Relaxed structures: P21/c MoO2(100) on P63/mmc LiNbO2(0001)

1 cell of MoO2(100) on 4 of LiNbO2(0001), with [010] along [01-10]; the film is strained by +3.1% and +2.8% in the plane and −2.1% along its normal. The learned potential PET-MAD placed the film on the substrate, for up to three pairs of terminations. DFT then relaxed up to 6 Å on each side of the interface, with the rest of the substrate held and the rest of the film rigid, and the same atoms of each slab alone.

The interface (16 Li, 12 Mo, 16 Nb and 56 O atoms), relaxed in r2SCAN+rVV10:
100
Lattice="-4.3442 -2.5081 0 2.8962 -5.0163 0 0 0 48" pbc="T T F"
Li -2.852 -4.994 6.697
Li -4.3 -2.485 6.697
O 1.478 -4.165 7.531
O 0.03 -1.656 7.531
O -1.467 -4.193 7.605
O -2.915 -1.685 7.605
Nb -1.435 -5.847 8.918
Nb -0.01 -3.351 8.855
Nb -2.883 -3.339 8.918
Nb -1.458 -0.843 8.855
O -1.431 -4.172 10.229
O 1.437 -4.187 10.194
O -2.88 -1.664 10.229
O -0.012 -1.679 10.194
Li 0.013 -5.011 11.462
Li -1.435 -2.503 11.462
Li 1.448 -2.514 11.468
Li 0 -0.006 11.468
O -1.448 -5.852 12.732
O -2.896 -3.344 12.732
O 0 -3.344 12.732
O -1.448 -0.836 12.732
Nb -1.448 -4.18 14.056
Nb 1.448 -4.18 14.056
Nb -2.896 -1.672 14.056
Nb 0 -1.672 14.056
O -1.448 -5.852 15.38
O -2.896 -3.344 15.38
O 0 -3.344 15.38
O -1.448 -0.836 15.38
Li 0 -5.016 16.648
Li -1.448 -2.508 16.648
Li 1.448 -2.508 16.648
Li 0 0 16.648
O -1.448 -4.18 17.916
O 1.448 -4.18 17.916
O -2.896 -1.672 17.916
O 0 -1.672 17.916
Nb -1.448 -5.852 19.239
Nb -2.896 -3.344 19.239
Nb 0 -3.344 19.239
Nb -1.448 -0.836 19.239
O -1.448 -4.18 20.563
O 1.448 -4.18 20.563
O -2.896 -1.672 20.563
O 0 -1.672 20.563
Li 0.002 -5.015 21.857
Li 2.889 -5.014 21.852
Li -1.447 -2.509 21.851
Li 1.447 -2.514 21.853
O -1.457 -5.856 23.11
O 1.446 -5.848 23.108
O -2.896 -3.346 23.099
O 0.002 -3.348 23.11
Nb -1.455 -4.179 24.428
Nb 1.449 -4.18 24.444
Nb -2.898 -1.681 24.422
Nb 0.008 -1.667 24.422
O -1.445 -5.854 25.68
O -2.89 -3.338 25.686
O -0.014 -3.342 25.691
O -1.459 -0.852 25.69
Li -0.324 -5.277 27.023
Li -0.893 -2.216 27.043
O -0.712 -3.841 28.382
O -2.077 -1.282 28.38
Mo 0.961 -4.322 29.22
Mo -2.481 -2.973 29.203
O -1.449 -7.269 29.567
O 1.262 -2.357 29.567
O 0.302 -5.195 30.758
O -1.409 -2.838 30.753
Mo 0.523 -3.221 31.3
Mo -3.226 -2.046 31.294
O -1.978 -6.042 31.98
O 0.466 -1.285 31.98
O -0.406 -3.727 33.06
O -2.328 -1.492 33.06
Mo -1.117 -5.458 33.792
Mo -0.473 -1.741 33.795
O 2.581 -4.807 34.324
O -2.888 -4.63 34.327
O -0.01 -5.34 35.425
O -1.132 -2.651 35.422
Mo -1.775 -4.503 35.953
Mo -0.973 -0.696 35.954
O 1.867 -3.743 36.698
O -3.454 -3.469 36.698
O -0.899 -3.907 37.769
O -1.924 -1.158 37.765
Mo 0.912 -4.226 38.47
Mo -2.559 -2.883 38.469
O -1.486 -7.111 38.994
O 1.138 -2.25 38.992
O 0.206 -5.053 40.172
O -1.488 -2.683 40.171
Mo 0.55 -3.058 40.602
Mo -3.382 -1.985 40.601
O -2.141 -6.085 41.288
O 0.584 -1.172 41.289

The strained slab of P21/c MoO2(100) alone (12 Mo and 24 O atoms), relaxed in r2SCAN+rVV10:
36
Lattice="-4.3442 -2.5081 0 2.8962 -5.0163 0 0 0 25.92" pbc="T T F"
O -0.737 -3.913 6.557
O -1.997 -1.296 6.556
Mo 0.9 -4.365 7.267
Mo -2.423 -2.94 7.266
O -1.399 -7.262 7.672
O 1.236 -2.397 7.672
O 0.324 -5.211 8.865
O -1.402 -2.864 8.865
Mo 0.542 -3.238 9.377
Mo -3.22 -2.066 9.377
O -1.976 -6.053 10.073
O 0.477 -1.292 10.075
O -0.4 -3.724 11.155
O -2.33 -1.493 11.155
Mo -1.113 -5.459 11.877
Mo -0.469 -1.743 11.88
O 2.586 -4.809 12.409
O -2.883 -4.631 12.412
O -0.006 -5.341 13.51
O -1.127 -2.652 13.507
Mo -1.771 -4.504 14.038
Mo -0.969 -0.698 14.039
O 1.871 -3.745 14.783
O -3.45 -3.47 14.783
O -0.894 -3.908 15.854
O -1.92 -1.159 15.85
Mo 0.916 -4.227 16.555
Mo -2.554 -2.885 16.555
O -1.481 -7.113 17.079
O 1.142 -2.251 17.077
O 0.211 -5.054 18.257
O -1.483 -2.684 18.256
Mo 0.555 -3.059 18.687
Mo -3.378 -1.986 18.686
O -2.137 -6.086 19.373
O 0.588 -1.173 19.374
